Relaxed crystal structures

Y2Cr2C3 (C2/m), relaxed in r2SCAN:
{"group": "C2/m", "cell": {"a": 11.351, "b": 3.356, "c": 5.562, "beta": 113.81}, "sites": [["Y", "4i", 0.3942, 0, 0.1718], ["Cr", "4i", 0.1623, 0, 0.325], ["C", "2a", 0, 0, 0], ["C", "4i", 0.2477, 0, 0.7123]]}

Ca2Mn2C3 (C2/m), relaxed in r2SCAN:
{"group": "C2/m", "cell": {"a": 10.926, "b": 3.454, "c": 6.326, "beta": 129.36}, "sites": [["Ca", "4i", 0.4287, 0, 0.1931], ["Mn", "4i", 0.1991, 0, 0.3168], ["C", "2a", 0, 0, 0], ["C", "4i", 0.2057, 0, 0.634]]}

YTh2MnC3 (P4/mmm), relaxed in r2SCAN:
{"group": "P4/mmm", "cell": {"a": 3.762, "c": 8.981}, "sites": [["Mn", "1a", 0, 0, 0], ["C", "2g", 0, 0, 0.2187], ["Th", "2h", 0.5, 0.5, 0.2254], ["Y", "1b", 0, 0, 0.5], ["C", "1d", 0.5, 0.5, 0.5]]}

Y2ThFeC3 (P4/mmm), relaxed in r2SCAN:
{"group": "P4/mmm", "cell": {"a": 3.644, "c": 9.028}, "sites": [["Fe", "1a", 0, 0, 0], ["C", "2g", 0, 0, 0.2064], ["Y", "2h", 0.5, 0.5, 0.208], ["Th", "1b", 0, 0, 0.5], ["C", "1d", 0.5, 0.5, 0.5]]}

La3CoC3 (P4/mmm), relaxed in PBEsol:
{"group": "P4/mmm", "cell": {"a": 3.804, "c": 9.015}, "sites": [["Co", "1a", 0, 0, 0], ["C", "2g", 0, 0, 0.1933], ["La", "2h", 0.5, 0.5, 0.1976], ["La", "1b", 0, 0, 0.5], ["C", "1d", 0.5, 0.5, 0.5]]}

Mg2Mn2C3 (C2/m), relaxed in r2SCAN:
{"group": "C2/m", "cell": {"a": 10.083, "b": 3.176, "c": 5.606, "beta": 118.71}, "sites": [["Mg", "4i", 0.3996, 0, 0.1545], ["Mn", "4i", 0.1808, 0, 0.3093], ["C", "2a", 0, 0, 0], ["C", "4i", 0.214, 0, 0.6807]]}

Y2VMnC3 (C2/m), relaxed in r2SCAN:
{"group": "C2/m", "cell": {"a": 11.444, "b": 3.331, "c": 11.184, "beta": 113.96}, "sites": [["Y", "4i", 0.3933, 0, 0.086], ["Y", "4i", 0.3963, 0, 0.5886], ["Mn", "4i", 0.1577, 0, 0.159], ["V", "4i", 0.1641, 0, 0.6648], ["C", "2a", 0, 0, 0], ["C", "2c", 0, 0, 0.5], ["C", "4i", 0.2471, 0, 0.3579], ["C", "4i", 0.2464, 0, 0.8584]]}

Y2VMnC3 (Cm), relaxed in r2SCAN:
{"group": "Cm", "cell": {"a": 11.518, "b": 3.337, "c": 5.589, "beta": 114.08}, "sites": [["Y", "2a", 0.394, 0, 0.172], ["Y", "2a", 0.6069, 0, 0.8246], ["Mn", "2a", 0.1565, 0, 0.3177], ["V", "2a", 0.8367, 0, 0.6645], ["C", "2a", -0.0028, 0, -0.0187], ["C", "2a", 0.2484, 0, 0.7139], ["C", "2a", 0.7596, 0, 0.2793]]}

Lu2VMnC3 (Cm), relaxed in r2SCAN:
{"group": "Cm", "cell": {"a": 11.134, "b": 3.25, "c": 5.453, "beta": 112.18}, "sites": [["Lu", "2a", 0.393, 0, 0.168], ["Lu", "2a", 0.6073, 0, 0.8286], ["Mn", "2a", 0.1572, 0, 0.3209], ["V", "2a", 0.8405, 0, 0.6657], ["C", "2a", 1.0006, 0, 0.9916], ["C", "2a", 0.2469, 0, 0.7177], ["C", "2a", 0.7539, 0, 0.2716]]}

Lu2TaMnC3 (Cm), relaxed in r2SCAN:
{"group": "Cm", "cell": {"a": 11.334, "b": 3.317, "c": 5.607, "beta": 110.39}, "sites": [["Lu", "2a", 0.393, 0, 0.168], ["Lu", "2a", 0.6143, 0, 0.8452], ["Mn", "2a", 0.1546, 0, 0.3224], ["Ta", "2a", 0.847, 0, 0.6598], ["C", "2a", 0.006, 0, 0], ["C", "2a", 0.2481, 0, 0.7247], ["C", "2a", 0.7586, 0, 0.2612]]}

LuYVMnC3 (Cm), relaxed in r2SCAN:
{"group": "Cm", "cell": {"a": 11.385, "b": 3.292, "c": 5.518, "beta": 113.2}, "sites": [["Lu", "2a", 0.393, 0, 0.168], ["Y", "2a", 0.6083, 0, 0.8247], ["Mn", "2a", 0.1579, 0, 0.3222], ["V", "2a", 0.8411, 0, 0.6671], ["C", "2a", 0.9985, 0, 0.992], ["C", "2a", 0.2523, 0, 0.72], ["C", "2a", 0.7639, 0, 0.2783]]}

Lu2VMnC3 (Cm), relaxed in PBEsol:
{"group": "Cm", "cell": {"a": 11.033, "b": 3.2, "c": 5.385, "beta": 113.38}, "sites": [["Lu", "2a", 0.393, 0, 0.168], ["Lu", "2a", 0.6087, 0, 0.8182], ["Mn", "2a", 0.164, 0, 0.3131], ["V", "2a", 0.8407, 0, 0.6634], ["C", "2a", 0.0062, 0, 0.9975], ["C", "2a", 0.2445, 0, 0.7091], ["C", "2a", 0.7534, 0, 0.2616]]}
